Relaxed point defects in MgGaAgTe3 (C2221)

Each is one defect in a periodic cell, named by the atoms that it adds and removes. Nearby atoms may have rearranged, and its site needn't be the most stable one. Unless it was free, the lattice is the bulk crystal's, which may come from another functional.

Mg in place of one Te atom (Ag8Ga8Mg9Te23, charge -3, atomic moments summing to 0.5 μB), loosely relaxed in r2SCAN:
48
Lattice="9.276 -3.2287 -6.3478 9.276 -3.2287 6.3478 -9.276 -9.6861 0" pbc="T T T"
Te 3.109 -11.391 -4.971
Te 9.291 -4.688 -4.789
Te 6.252 -8.111 -4.659
Ga 7.843 -9.671 -3.188
Mg 4.601 -6.296 -3.242
Ga 7.768 -3.09 -3.235
Mg 4.549 -12.969 -3.131
Ag 1.696 -9.836 -3.08
Ag 10.67 -6.447 -2.956
Te 6.337 -4.744 -1.755
Te 6.247 -11.193 -1.742
Te -2.866 -7.977 -1.727
Te 3.007 -1.508 -1.67
Te 0.003 -11.414 -1.593
Te 3.069 -7.913 -1.546
Te 0.04 -4.982 -1.53
Te 8.969 -8.075 -1.435
Te 12.19 -4.682 -1.424
Ag 7.853 -12.911 -0.18
Ga -7.792 -9.676 -0.099
Ga 10.734 -9.717 -0.117
Mg 5.132 -9.116 -0.104
Mg -4.504 -6.445 -0.068
Mg 4.68 -3.191 -0.15
Ga 1.544 -6.393 0.026
Mg 13.817 -6.355 -0.02
Ag -1.508 -3.218 -0.007
Ag -1.469 -9.765 0.074
Ga 1.265 -12.987 0.552
Te 3.491 -11.022 1.32
Te 9.495 -11.435 1.532
Te 12.21 -8.057 1.46
Ag 6.791 -7.608 1.482
Te 8.588 -5.344 1.545
Te 2.95 -4.694 1.494
Te 6.257 -14.489 1.553
Te 0.091 -7.988 1.616
Te -3.061 -11.404 1.71
Ga 8.044 -9.492 2.724
Mg 4.876 -6.254 2.737
Mg 5.134 -9.327 2.872
Mg 4.684 -12.787 3.11
Ag 1.85 -9.667 3.141
Ag 10.623 -6.386 3.129
Ga 7.713 -3.46 3.142
Te 0.066 -11.445 4.519
Te 3.359 -7.845 4.662
Te 6.134 -4.775 4.774

Mg in place of one Ag atom (Ag7Ga8Mg9Te24, charge +1), loosely relaxed in r2SCAN:
48
Lattice="9.276 -3.2287 -6.3478 9.276 -3.2287 6.3478 -9.276 -9.6861 0" pbc="T T T"
Te 3.011 -11.343 -4.887
Te 9.268 -4.768 -4.759
Te 6.251 -8.127 -4.651
Mg 4.547 -12.897 -3.181
Ag 1.58 -9.658 -3.174
Ga 7.775 -9.671 -3.154
Mg 4.566 -6.45 -3.193
Ag 10.84 -6.45 -3.166
Ga 7.771 -3.254 -3.19
Te 6.25 -11.264 -1.717
Te -3.002 -8.036 -1.698
Te 6.254 -4.807 -1.701
Te 0.015 -11.396 -1.6
Te 9.274 -8.152 -1.599
Te 0 -4.9 -1.594
Te 3.033 -8.011 -1.468
Te 12.298 -4.783 -1.467
Te 3.014 -1.551 -1.451
Ga 1.492 -12.932 0.037
Ag 7.697 -12.921 0.004
Ga -7.822 -9.68 0.011
Mg -1.521 -9.689 -0.005
Mg 4.721 -9.688 -0.011
Ga 10.743 -9.689 -0.005
Ag 7.706 -6.483 0.007
Mg 13.985 -6.465 -0.011
Mg -4.591 -6.443 0.003
Ga 1.492 -6.429 -0.038
Ag -1.579 -3.218 0.001
Mg 4.688 -3.248 -0.02
Te 3.033 -11.346 1.464
Te 12.294 -8.123 1.45
Te 3.013 -4.893 1.469
Te 9.275 -11.234 1.576
Te 0.014 -7.974 1.586
Te 9.276 -4.78 1.581
Te 6.245 -14.585 1.705
Te -3.006 -11.344 1.688
Te 6.255 -8.144 1.718
Mg 4.552 -12.936 3.168
Ag 1.576 -9.704 3.178
Ga 7.851 -9.673 3.157
Mg 4.573 -6.461 3.165
Ag 10.866 -6.453 3.175
Ga 7.847 -3.242 3.187
Te 6.255 -4.784 4.617
Te 0 -11.367 4.76
Te 3.018 -8.016 4.867

Ga in place of one Te atom (Ag8Ga9Mg8Te23, charge +1), relaxed in r2SCAN:
48
Lattice="9.276 -3.2287 -6.3478 9.276 -3.2287 6.3478 -9.276 -9.6861 0" pbc="T T T"
Te 3.112 -11.382 -4.871
Te 9.263 -4.761 -4.775
Te 6.264 -8.122 -4.632
Ag 10.978 -6.355 -3.273
Ga 7.926 -9.575 -3.204
Mg 4.548 -6.412 -3.242
Ga 7.796 -3.263 -3.161
Mg 4.687 -12.847 -3.029
Ag 1.853 -10.126 -2.846
Te 9.371 -7.999 -1.687
Te -0.139 -5.037 -1.668
Te 6.21 -4.785 -1.712
Te -3.163 -8.1 -1.639
Te 2.944 -7.977 -1.57
Te -0.106 -11.409 -1.505
Te 6.439 -11.084 -1.547
Te 2.952 -1.608 -1.474
Te 12.317 -4.745 -1.442
Ga 10.719 -9.749 -0.19
Ag 7.653 -13.028 -0.047
Ga 1.437 -12.935 0.032
Ga -7.785 -9.7 0.04
Mg 4.626 -9.556 0.002
Mg 13.938 -6.474 0.036
Mg -4.582 -6.395 0.003
Ga 1.4 -6.447 -0.042
Ag 7.733 -6.425 -0.044
Ag -1.581 -3.231 -0.024
Mg 4.712 -3.175 0.009
Ag -1.628 -9.648 0.086
Ga 8.86 -10.781 1.153
Te 3.031 -11.348 1.415
Te 12.19 -8.175 1.408
Te 3.014 -4.9 1.378
Te 0.014 -7.994 1.596
Te 9.265 -4.774 1.632
Te 6.249 -14.569 1.746
Te 6.271 -8.096 1.682
Te -3.03 -11.333 1.79
Ag 1.649 -9.668 3.138
Mg 4.617 -6.373 3.104
Mg 4.473 -12.942 3.173
Ga 7.632 -9.891 3.166
Ag 10.771 -6.555 3.21
Ga 7.834 -3.2 3.221
Te 6.256 -4.749 4.659
Te 0.101 -11.334 4.771
Te 3.112 -7.988 4.78

Ga in place of one Te atom (Ag8Ga9Mg8Te23, charge +3), relaxed in r2SCAN:
48
Lattice="9.276 -3.2287 -6.3478 9.276 -3.2287 6.3478 -9.276 -9.6861 0" pbc="T T T"
Te 3.005 -11.341 -4.902
Te 9.281 -4.792 -4.774
Te 6.321 -8.128 -4.655
Ga -0.345 -9.485 -4.455
Mg 4.577 -6.501 -3.263
Ga 7.872 -9.692 -3.201
Ag 10.9 -6.409 -3.179
Mg 4.611 -12.838 -3.134
Ga 7.81 -3.356 -3.141
Ag 1.677 -9.996 -2.932
Te -3.049 -8.027 -1.664
Te 6.189 -4.843 -1.729
Te 6.339 -11.193 -1.641
Te 2.949 -7.992 -1.558
Te 9.237 -8.039 -1.622
Te 0.109 -4.831 -1.625
Te -0.139 -11.437 -1.508
Te 12.324 -4.736 -1.476
Te 3.071 -1.535 -1.451
Ga 11.21 -9.214 -0.518
Ag 7.506 -13.229 -0.238
Mg 4.657 -9.641 -0.053
Ga 1.506 -12.911 0.012
Ga -7.804 -9.735 0.006
Ga 1.461 -6.451 0.016
Mg 14.057 -6.37 -0.044
Ag 7.727 -6.325 0.023
Ag -1.551 -3.224 -0.039
Mg 4.738 -3.221 0.004
Ag -1.605 -9.657 0.095
Mg -4.572 -6.412 0.071
Te 3.008 -11.285 1.421
Te 3.01 -4.868 1.426
Te 12.339 -8.027 1.45
Te 6.304 -8.097 1.632
Te 0.015 -7.993 1.569
Te 9.278 -4.699 1.588
Te -3.057 -11.326 1.742
Te 6.263 -14.561 1.837
Ag 1.582 -9.632 3.139
Mg 4.645 -6.368 3.064
Ag 10.895 -6.302 3.121
Mg 4.473 -12.825 3.154
Ga 7.8 -3.18 3.167
Ga 7.418 -9.25 3.632
Te 6.287 -4.759 4.632
Te 0.1 -11.381 4.723
Te 3.113 -7.995 4.785

Ga in place of one Te atom (Ag8Ga9Mg8Te23, charge -1), loosely relaxed in r2SCAN:
48
Lattice="9.276 -3.2287 -6.3478 9.276 -3.2287 6.3478 -9.276 -9.6861 0" pbc="T T T"
Te 3.116 -11.402 -4.824
Te 9.264 -4.748 -4.769
Te 6.196 -8.183 -4.545
Ag 1.017 -9.888 -3.708
Ag 10.927 -6.407 -3.261
Mg 4.46 -6.468 -3.17
Ga 7.876 -9.648 -3.09
Ga 7.756 -3.276 -3.145
Mg 4.775 -12.826 -3.026
Te 2.706 -8.13 -1.726
Te -3.039 -7.964 -1.707
Te 6.215 -4.848 -1.692
Te -0.06 -11.406 -1.583
Te 9.378 -8.055 -1.637
Te -0.116 -4.85 -1.569
Te 12.344 -4.742 -1.5
Te 3.06 -1.567 -1.482
Te 6.548 -11.284 -1.441
Mg 4.624 -9.619 -0.17
Ga 1.385 -6.449 -0.103
Ga 1.472 -12.916 -0.01
Ga -7.73 -9.707 0.025
Ag -1.606 -9.642 0.009
Ag 7.731 -6.501 -0.003
Mg 13.988 -6.451 -0.025
Mg -4.596 -6.443 -0.022
Mg 4.741 -3.212 0.013
Ga 10.671 -9.702 0.073
Ag -1.663 -3.238 0.112
Ag 8.262 -13.131 0.536
Te 3.032 -11.316 1.41
Te 12.324 -8.074 1.437
Te 3.011 -4.924 1.36
Ga 9.267 -11.035 1.566
Te 6.148 -8.108 1.623
Te 0 -7.967 1.594
Te 9.301 -4.784 1.585
Te 6.219 -14.611 1.738
Te -2.982 -11.352 1.763
Ga 7.843 -9.701 3.041
Mg 4.561 -6.433 3.111
Mg 4.585 -12.849 3.179
Ag 1.653 -9.618 3.185
Ag 10.846 -6.505 3.213
Ga 7.871 -3.244 3.209
Te 6.26 -4.797 4.628
Te 0.099 -11.381 4.763
Te 3.076 -7.934 4.887

Ga in place of one Te atom (Ag8Ga9Mg8Te23, charge -3), relaxed in r2SCAN:
48
Lattice="9.276 -3.2287 -6.3478 9.276 -3.2287 6.3478 -9.276 -9.6861 0" pbc="T T T"
Te 3.015 -11.301 -4.848
Te 9.241 -4.679 -4.767
Te 6.19 -8.105 -4.645
Mg 4.578 -12.902 -3.221
Ga 7.805 -9.621 -3.181
Mg 4.538 -6.358 -3.208
Ag 10.795 -6.414 -3.184
Ga 7.787 -3.107 -3.181
Ag 1.536 -9.54 -3.122
Te 6.186 -11.191 -1.757
Te -3.05 -7.967 -1.698
Te 6.257 -4.72 -1.72
Te 0.031 -11.326 -1.576
Te 9.302 -8.173 -1.621
Te -0.066 -4.948 -1.569
Te 12.312 -4.765 -1.489
Te 2.969 -1.493 -1.472
Te 3.064 -7.937 -1.43
Ag 7.714 -12.787 -0.054
Ag 7.65 -6.542 -0.09
Mg -4.62 -6.425 -0.073
Ga 1.413 -12.959 0.023
Ga -7.836 -9.57 0.007
Ag -1.622 -9.623 -0.018
Mg 4.727 -9.614 0.041
Mg 13.955 -6.459 0.025
Ga 1.447 -6.383 -0.004
Ag -1.581 -3.218 0.021
Mg 4.678 -3.159 -0.026
Ga 10.463 -9.993 0.248
Te 3.005 -11.337 1.442
Te 12.278 -8.131 1.403
Te 3.034 -4.839 1.47
Ga 9.268 -11.717 1.574
Te 0.003 -7.968 1.588
Te 9.295 -4.936 1.564
Te 6.214 -14.51 1.671
Te -3 -11.354 1.696
Te 6.286 -8.132 1.727
Ga 8.089 -9.988 2.909
Mg 4.61 -6.472 3.122
Ga 7.88 -3.298 3.129
Mg 4.576 -12.832 3.21
Ag 1.641 -9.63 3.215
Ag 10.899 -6.58 3.255
Te 6.24 -4.768 4.636
Te -0.054 -11.323 4.727
Te 3.06 -7.929 4.858

Ga in place of one Te atom (Ag8Ga9Mg8Te23, charge +2, atomic moments summing to 0.5 μB), relaxed in r2SCAN:
48
Lattice="9.276 -3.2287 -6.3478 9.276 -3.2287 6.3478 -9.276 -9.6861 0" pbc="T T T"
Te 2.914 -11.289 -4.863
Te 6.312 -8.112 -4.677
Te 9.293 -4.765 -4.748
Mg 4.524 -12.881 -3.197
Ga 7.83 -9.714 -3.226
Mg 4.605 -6.486 -3.231
Ag 10.887 -6.423 -3.157
Ga 7.835 -3.254 -3.144
Ag 1.547 -9.732 -2.98
Te 6.247 -11.221 -1.749
Te 6.222 -4.799 -1.739
Te -3.082 -8.065 -1.604
Te 9.214 -8.08 -1.626
Te 0.102 -4.857 -1.581
Te -0.036 -11.426 -1.502
Te 3.027 -7.977 -1.485
Te 12.323 -4.77 -1.452
Te 3.046 -1.519 -1.432
Ga 11.201 -9.245 -0.517
Ag 7.626 -12.985 -0.178
Ga 1.47 -12.962 0.032
Ga -7.843 -9.678 -0.001
Mg 4.656 -9.724 -0.038
Ga 1.493 -6.464 0.045
Ag 7.673 -6.379 0.013
Mg 14.094 -6.372 -0.019
Ag -1.53 -3.184 -0.014
Mg 4.719 -3.228 -0.007
Ag -1.579 -9.724 0.082
Mg -4.609 -6.434 0.096
Te 3.002 -11.349 1.449
Te 12.346 -8.051 1.446
Te 3.029 -4.878 1.47
Te 6.327 -8.204 1.647
Te 0.015 -8.012 1.569
Te 9.263 -4.792 1.592
Ga 9.124 -12.2 1.672
Te -3.069 -11.359 1.733
Te 6.316 -14.531 1.772
Mg 4.52 -12.894 3.144
Ag 1.549 -9.701 3.148
Mg 4.67 -6.44 3.059
Ga 7.796 -3.234 3.146
Ag 10.905 -6.346 3.16
Ga 7.476 -9.372 3.64
Te 6.268 -4.796 4.625
Te 0.003 -11.396 4.71
Te 3.093 -8.032 4.774

Ga in place of one Te atom (Ag8Ga9Mg8Te23, charge -2, atomic moments summing to 0.5 μB), loosely relaxed in r2SCAN:
48
Lattice="9.276 -3.2287 -6.3478 9.276 -3.2287 6.3478 -9.276 -9.6861 0" pbc="T T T"
Te 3.038 -11.34 -4.884
Te 9.248 -4.709 -4.761
Te 6.181 -8.119 -4.633
Mg 4.613 -12.862 -3.167
Ag 1.486 -9.694 -3.214
Ga 7.817 -9.612 -3.172
Mg 4.516 -6.377 -3.211
Ag 10.834 -6.418 -3.19
Ga 7.781 -3.173 -3.164
Te 6.285 -11.209 -1.677
Te -3.043 -7.969 -1.692
Te 6.24 -4.762 -1.708
Te -0.019 -11.36 -1.552
Te 9.309 -8.135 -1.625
Te -0.071 -4.899 -1.567
Te 2.956 -7.98 -1.52
Te 12.315 -4.748 -1.484
Te 2.994 -1.523 -1.481
Mg -4.614 -6.42 -0.077
Ga 1.453 -12.922 0.018
Ag 7.766 -12.924 0.022
Ga -7.82 -9.637 -0.001
Ag -1.625 -9.626 0.012
Mg 4.695 -9.591 -0.022
Ag 7.679 -6.517 -0.046
Mg 13.956 -6.453 0.019
Ga 1.431 -6.383 -0.024
Ag -1.607 -3.213 0.04
Mg 4.686 -3.185 -0.017
Ga 10.517 -9.897 0.184
Te 3.028 -11.327 1.436
Te 12.274 -8.111 1.405
Te 3.033 -4.865 1.453
Ga 9.257 -11.549 1.564
Te -0.001 -7.953 1.586
Te 9.28 -4.829 1.57
Te 6.215 -14.552 1.709
Te -3.018 -11.356 1.719
Te 6.264 -8.14 1.705
Ga 8.035 -9.901 2.976
Mg 4.603 -6.476 3.116
Mg 4.585 -12.838 3.215
Ag 1.644 -9.618 3.188
Ag 10.863 -6.533 3.21
Ga 7.837 -3.264 3.158
Te 6.236 -4.769 4.633
Te 0.007 -11.356 4.707
Te 3.058 -7.927 4.857

Ga in place of one Ag atom (Ag7Ga9Mg8Te24, charge +2), loosely relaxed in r2SCAN:
48
Lattice="9.276 -3.2287 -6.3478 9.276 -3.2287 6.3478 -9.276 -9.6861 0" pbc="T T T"
Te 2.964 -11.325 -4.871
Te 6.263 -8.116 -4.69
Te 9.247 -4.725 -4.715
Mg 4.535 -12.863 -3.203
Ga 7.731 -9.688 -3.18
Mg 4.582 -6.43 -3.225
Ag 10.818 -6.448 -3.168
Ga 7.715 -3.23 -3.16
Ag 1.569 -9.629 -3.146
Te 6.245 -11.277 -1.721
Te 6.256 -4.821 -1.67
Te 9.272 -8.197 -1.639
Te -2.93 -8.12 -1.618
Te -0.003 -4.885 -1.574
Te -0.01 -11.302 -1.529
Te 3.077 -8.007 -1.482
Te 12.267 -4.748 -1.498
Te 2.968 -1.567 -1.431
Ga 1.519 -6.434 -0.087
Ag 7.689 -12.924 0.01
Ga -7.847 -9.672 0.021
Ga -1.487 -9.684 0.012
Mg 4.74 -9.691 -0.005
Ga 10.751 -9.703 -0.022
Ag 7.709 -6.555 0.004
Mg -4.61 -6.459 0.029
Mg 13.957 -6.434 -0.032
Mg 4.656 -3.26 -0.034
Ag -1.587 -3.143 -0.011
Ga 1.521 -12.919 0.091
Te 12.289 -8.12 1.421
Te 3.079 -11.348 1.502
Te 0.006 -8.06 1.532
Te 2.991 -4.911 1.487
Te -2.951 -11.273 1.609
Te 9.285 -11.249 1.565
Te 9.276 -4.799 1.555
Te 6.225 -14.576 1.707
Te 6.265 -8.188 1.766
Mg 4.544 -12.985 3.215
Ag 1.579 -9.725 3.177
Ga 7.915 -9.688 3.17
Mg 4.585 -6.465 3.169
Ag 10.865 -6.47 3.16
Ga 7.9 -3.236 3.163
Te 6.244 -4.721 4.571
Te -0.006 -11.355 4.761
Te 3.022 -8.037 4.85

Ga in place of one Mg atom (Ag8Ga9Mg7Te24, charge -1), relaxed in r2SCAN:
48
Lattice="9.276 -3.2287 -6.3478 9.276 -3.2287 6.3478 -9.276 -9.6861 0" pbc="T T T"
Te 3.007 -11.345 -4.859
Te 9.268 -4.769 -4.732
Te 6.215 -8.167 -4.599
Mg 4.615 -12.954 -3.247
Ga 7.853 -9.739 -3.2
Mg 4.507 -6.502 -3.155
Ag 1.675 -9.601 -3.07
Ag 10.858 -6.422 -3.106
Ga 7.81 -3.233 -3.13
Te 6.703 -11.703 -1.951
Te -3.031 -8.011 -1.71
Te 6.264 -4.855 -1.726
Te 0.017 -11.353 -1.595
Te 9.25 -8.147 -1.58
Te -0.156 -4.753 -1.617
Te 3.055 -1.571 -1.462
Te 12.315 -4.728 -1.444
Te 3.023 -7.928 -1.325
Ga 4.896 -9.892 -0.412
Ga 1.379 -6.323 -0.107
Ga 1.477 -12.859 0.045
Ga -7.797 -9.718 0.003
Ag -1.559 -9.673 0.01
Ga 10.726 -9.664 0.014
Mg -4.588 -6.467 -0.002
Mg 13.958 -6.443 0.002
Mg 4.691 -3.326 -0.029
Ag 7.646 -6.518 0.074
Ag -1.695 -3.146 0.084
Ag 7.856 -12.998 0.246
Te 3.036 -11.283 1.441
Te 12.284 -8.106 1.484
Te 0.037 -7.935 1.507
Te 2.964 -4.859 1.484
Te -3.029 -11.429 1.614
Te 9.255 -4.757 1.562
Te 9.317 -11.162 1.685
Te 6.138 -8.215 1.662
Te 6.218 -14.61 1.76
Mg 4.544 -6.467 3.114
Mg 4.526 -12.865 3.157
Ag 1.551 -9.641 3.158
Ga 7.746 -9.6 3.178
Ag 10.817 -6.415 3.181
Ga 7.8 -3.218 3.171
Te 6.194 -4.762 4.615
Te 0.03 -11.399 4.776
Te 3.011 -7.992 4.896

Ga in place of one Mg atom (Ag18Ga19Mg17Te54, charge +1), relaxed in r2SCAN:
108
Lattice="9.276 9.6861 -6.3478 -9.276 9.6861 6.3478 9.276 9.6861 12.6956" pbc="T T T"
Ga 7.813 9.676 -3.171
Te 6.268 8.111 -1.708
Te 6.254 14.58 -1.708
Te 9.266 11.221 -1.576
Te 3.019 4.897 -1.459
Te 3.021 11.352 -1.452
Ga 1.454 6.451 -0.008
Mg 4.716 9.681 -0.01
Ga 1.472 12.91 0.014
Ag 7.724 12.937 0.01
Mg 4.699 16.127 0.011
Te 3.023 8.016 1.449
Te 3.024 14.457 1.497
Te -0.005 4.91 1.581
Te 0.02 11.369 1.616
Te 9.314 14.646 1.588
Te -0.001 17.828 1.584
Te 6.259 11.259 1.713
Te 6.241 17.699 1.719
Ag 1.559 3.216 3.169
Ga -1.483 6.443 3.155
Mg 4.531 6.475 3.191
Ag 1.587 9.668 3.178
Ga 7.81 9.748 3.204
Ga -1.47 12.897 3.19
Mg 4.605 12.917 3.195
Ag 10.861 12.93 3.177
Ag 1.569 16.146 3.187
Mg 13.884 16.142 3.16
Ga 7.82 16.166 3.168
Mg 4.541 19.366 3.174
Te 6.27 14.6 4.644
Te 15.532 17.805 4.642
Te 6.243 21.024 4.638
Te -0.024 8.003 4.743
Te 6.185 8.199 4.735
Te -3.033 11.355 4.653
Te 9.299 17.693 4.747
Te 9.292 11.247 4.787
Te 0.027 14.418 4.773
Te 3.022 4.885 4.886
Te -6.255 8.12 4.892
Te 3.062 11.283 4.943
Te 12.314 14.603 4.871
Te 2.996 17.819 4.909
Ga 1.457 6.469 6.282
Ga -7.823 9.678 6.335
Ga 10.745 16.14 6.34
Mg 4.707 16.162 6.343
Ag 7.716 19.368 6.347
Ag -1.592 9.674 6.351
Ga 4.668 9.685 6.358
Mg -4.573 12.93 6.367
Ga 1.45 12.903 6.413
Ag 7.697 12.92 6.366
Ag -1.563 16.128 6.354
Ga 1.44 19.379 6.372
Mg 13.98 19.37 6.358
Mg 4.704 22.577 6.359
Te 3.058 8.088 7.765
Te -6.27 11.245 7.799
Te 3.014 14.487 7.811
Te 12.294 17.692 7.811
Te 3.01 20.927 7.826
Te 9.281 14.598 7.935
Te 9.282 21.058 7.937
Te 6.187 11.169 7.976
Te -0.031 11.365 7.957
Te -0.039 17.842 7.977
Te -3.026 14.503 8.097
Te 6.265 17.702 8.057
Te 15.532 20.921 8.066
Te 6.259 24.141 8.058
Ga 7.821 9.624 9.507
Ag 1.585 9.712 9.525
Ga -1.49 12.918 9.55
Mg 4.531 12.903 9.504
Ag 10.855 12.906 9.528
Ga 7.814 16.141 9.518
Mg 13.848 16.137 9.525
Ag 1.563 16.158 9.536
Mg 4.585 19.376 9.523
Ag 10.854 19.366 9.527
Ga 7.827 22.589 9.534
Mg 13.846 22.592 9.524
Te 6.257 14.547 10.944
Te 6.274 21.034 10.993
Te 9.249 11.215 11.077
Te -0.012 14.463 11.111
Te 9.27 17.68 11.109
Te 9.285 24.131 11.12
Te 3.019 11.363 11.248
Te 3.036 17.813 11.232
Ga 1.454 12.926 12.709
Ag 7.694 12.902 12.69
Ag -1.576 16.143 12.709
Mg 4.716 16.119 12.676
Ga 1.495 19.377 12.699
Ag 7.718 19.374 12.718
Mg 4.721 22.607 12.686
Ag 7.707 25.812 12.707
Te 3.028 14.47 14.155
Te 3.037 20.939 14.157
Te 0.028 17.816 14.269
Te 6.247 17.692 14.395
Te 6.262 24.149 14.422
Ag 1.591 16.125 15.881
Mg 4.572 19.363 15.872

One Ag vacancy (Ag17Ga18Mg18Te54, charge -1), relaxed in r2SCAN:
107
Lattice="9.276 9.6861 -6.3478 -9.276 9.6861 6.3478 9.276 9.6861 12.6956" pbc="T T T"
Ga 7.816 9.683 -3.183
Te 6.252 8.132 -1.714
Te 6.256 14.596 -1.723
Te 9.271 11.226 -1.593
Te 3.04 4.893 -1.456
Te 3.018 11.363 -1.452
Ga 1.472 6.45 0.004
Mg 4.695 9.681 0.011
Ga 1.465 12.926 0.019
Ag 7.703 12.929 -0.001
Mg 4.778 16.194 0.043
Te 3.045 14.493 1.45
Te 2.99 8.031 1.483
Te 0.001 4.923 1.587
Te 0.015 11.395 1.61
Te 9.28 14.61 1.588
Te 0.009 17.837 1.578
Te 6.395 17.792 1.624
Te 6.251 11.25 1.714
Ga 7.768 16.168 3.131
Mg 4.642 19.322 3.126
Ag 1.583 3.228 3.169
Ga -1.419 6.49 3.202
Mg 4.567 6.452 3.162
Mg -4.637 9.745 3.209
Ga 7.812 9.687 3.168
Ga -1.499 12.899 3.21
Mg 4.552 12.915 3.187
Ag 10.845 12.925 3.171
Ag 1.575 16.137 3.174
Mg 13.826 16.162 3.156
Ag 1.483 9.614 3.256
Te 6.254 8.131 4.634
Te 6.254 14.584 4.629
Te 15.53 17.816 4.631
Te 6.262 21.056 4.625
Te -2.881 11.273 4.709
Te 9.273 17.683 4.735
Te 9.28 11.221 4.762
Te 0.005 14.457 4.754
Te 3.013 4.913 4.886
Te -6.225 8.135 4.883
Te -0.144 8.05 4.877
Te 2.994 11.36 4.884
Te 12.3 14.593 4.889
Te 3.036 17.82 4.87
Ga 1.413 6.488 6.301
Ga -7.783 9.689 6.346
Mg 4.677 9.688 6.339
Mg -4.505 12.867 6.297
Ag 7.7 12.916 6.344
Ag -1.577 16.131 6.346
Mg 4.697 16.13 6.341
Ga 10.722 16.156 6.333
Ga 1.47 19.372 6.333
Ag 7.71 19.376 6.337
Mg 13.966 19.383 6.331
Mg 4.707 22.606 6.33
Ga 1.411 12.886 6.38
Te 2.994 8.02 7.799
Te -6.233 11.246 7.812
Te -0.144 11.328 7.811
Te 3.006 14.466 7.805
Te 12.289 17.708 7.803
Te 3.022 20.935 7.805
Te 9.276 14.608 7.934
Te 0.002 17.837 7.926
Te 9.279 21.074 7.934
Te 6.251 11.239 8.056
Te -3.025 14.469 8.064
Te 6.256 17.699 8.055
Te 15.521 20.927 8.057
Te 6.249 24.167 8.063
Ag 1.482 9.76 9.432
Ga 7.816 9.69 9.52
Ga -1.419 12.891 9.484
Mg 4.56 12.918 9.516
Ag 10.849 12.92 9.526
Ag 1.572 16.146 9.524
Ga 7.815 16.147 9.522
Mg 13.844 16.145 9.512
Mg 4.578 19.38 9.518
Ag 10.846 19.378 9.53
Ga 7.82 22.616 9.521
Mg 13.85 22.609 9.535
Te 6.254 14.584 10.981
Te 6.27 21.047 10.985
Te 9.28 11.222 11.112
Te -0.004 14.455 11.106
Te 9.276 17.679 11.116
Te 9.285 24.148 11.11
Te 2.991 11.349 11.205
Te 3.027 17.817 11.234
Ga 1.464 12.922 12.683
Ag 7.705 12.913 12.699
Ag -1.569 16.15 12.699
Mg 4.715 16.151 12.706
Ga 1.475 19.378 12.701
Ag 7.72 19.387 12.723
Mg 4.711 22.611 12.694
Ag 7.703 25.831 12.696
Te 3.022 14.471 14.155
Te 3.034 20.933 14.164
Te 0.01 17.837 14.287
Te 6.261 17.699 14.413
Te 6.258 24.165 14.407
Ag 1.593 16.155 15.885

Mg in place of one Ga atom (Ag18Ga17Mg19Te54, charge -1), relaxed in r2SCAN:
108
Lattice="9.276 9.6861 -6.3478 -9.276 9.6861 6.3478 9.276 9.6861 12.6956" pbc="T T T"
Ga 7.801 9.613 -3.153
Te 6.196 8.128 -1.668
Te 6.283 14.552 -1.724
Te 9.266 11.201 -1.585
Te 3.033 4.883 -1.459
Te 3.014 11.373 -1.451
Mg 4.705 16.138 -0.061
Ga 1.466 6.428 -0.005
Mg 4.673 9.693 0.024
Ga 1.456 12.94 0.003
Ag 7.715 12.897 0.005
Te 2.998 8.004 1.473
Te 3.018 14.495 1.459
Te 0.01 4.892 1.589
Te -0.002 11.389 1.582
Te 9.267 14.615 1.589
Te 6.243 11.251 1.723
Te 6.223 17.703 1.706
Te -0.054 17.765 1.668
Ag 1.593 3.222 3.212
Ga -1.456 6.436 3.16
Mg 4.568 6.455 3.174
Ag 1.553 9.683 3.175
Ga 7.815 9.696 3.172
Ga -1.482 12.904 3.182
Mg 4.551 12.93 3.165
Ag 10.85 12.934 3.172
Ag 1.568 16.141 3.224
Ga 7.789 16.164 3.152
Mg 13.861 16.169 3.179
Mg 4.58 19.425 3.178
Te 6.254 8.131 4.625
Te -3.035 11.35 4.631
Te 6.245 14.598 4.622
Te 15.55 17.843 4.606
Te 9.271 17.69 4.743
Te 6.287 21.049 4.671
Te -0.016 7.991 4.764
Te -6.186 8.077 4.816
Te 9.278 11.234 4.755
Te -0.015 14.441 4.773
Te 3.026 4.916 4.91
Te 2.997 11.366 4.874
Te 12.306 14.599 4.88
Te 3.042 17.831 4.894
Mg -7.821 9.691 6.34
Mg 4.678 9.685 6.316
Ag 7.694 12.928 6.331
Mg 4.701 16.148 6.349
Ag -1.572 16.16 6.347
Ga 10.737 16.162 6.331
Ga 1.468 19.379 6.343
Mg 14.016 19.376 6.343
Ga 1.457 6.467 6.353
Ag -1.592 9.683 6.352
Mg -4.553 12.911 6.393
Ga 1.442 12.911 6.354
Ag 7.724 19.366 6.367
Mg 4.712 22.607 6.355
Te 3.015 8.024 7.81
Te 3.006 14.479 7.805
Te 12.309 17.708 7.792
Te 3.021 20.942 7.813
Te -6.187 11.304 7.867
Te -0.013 11.373 7.946
Te 9.277 14.624 7.905
Te 0.007 17.844 7.938
Te 9.294 21.069 7.943
Te 6.201 11.258 8.001
Te -2.99 14.499 8.076
Te 6.255 17.703 8.061
Te 15.545 20.911 8.079
Te 6.259 24.171 8.063
Ag 1.577 9.695 9.522
Ga 7.802 9.77 9.488
Ga -1.461 12.924 9.539
Mg 4.568 12.926 9.509
Ag 10.856 12.941 9.479
Ga 7.817 16.143 9.516
Mg 13.837 16.135 9.523
Ag 1.577 16.155 9.532
Mg 4.572 19.38 9.518
Ag 10.871 19.37 9.522
Ga 7.828 22.619 9.522
Mg 13.859 22.584 9.51
Te 9.222 11.302 11.014
Te 6.244 14.599 10.971
Te 6.267 21.046 10.97
Te 0.011 14.459 11.118
Te 9.297 17.669 11.096
Te 9.272 24.164 11.107
Te 3.036 11.352 11.228
Te 3.026 17.826 11.235
Ga 1.479 12.909 12.688
Ag 7.695 12.907 12.687
Mg 4.707 16.147 12.689
Ag -1.566 16.159 12.698
Ga 1.462 19.38 12.7
Ag 7.73 19.376 12.672
Mg 4.703 22.594 12.687
Ag 7.677 25.843 12.704
Te 3.033 14.46 14.144
Te 3.037 20.924 14.149
Te -0.013 17.86 14.277
Te 6.296 17.693 14.372
Te 6.235 24.141 14.411
Ag 1.584 16.145 15.838
Mg 4.589 19.323 15.85
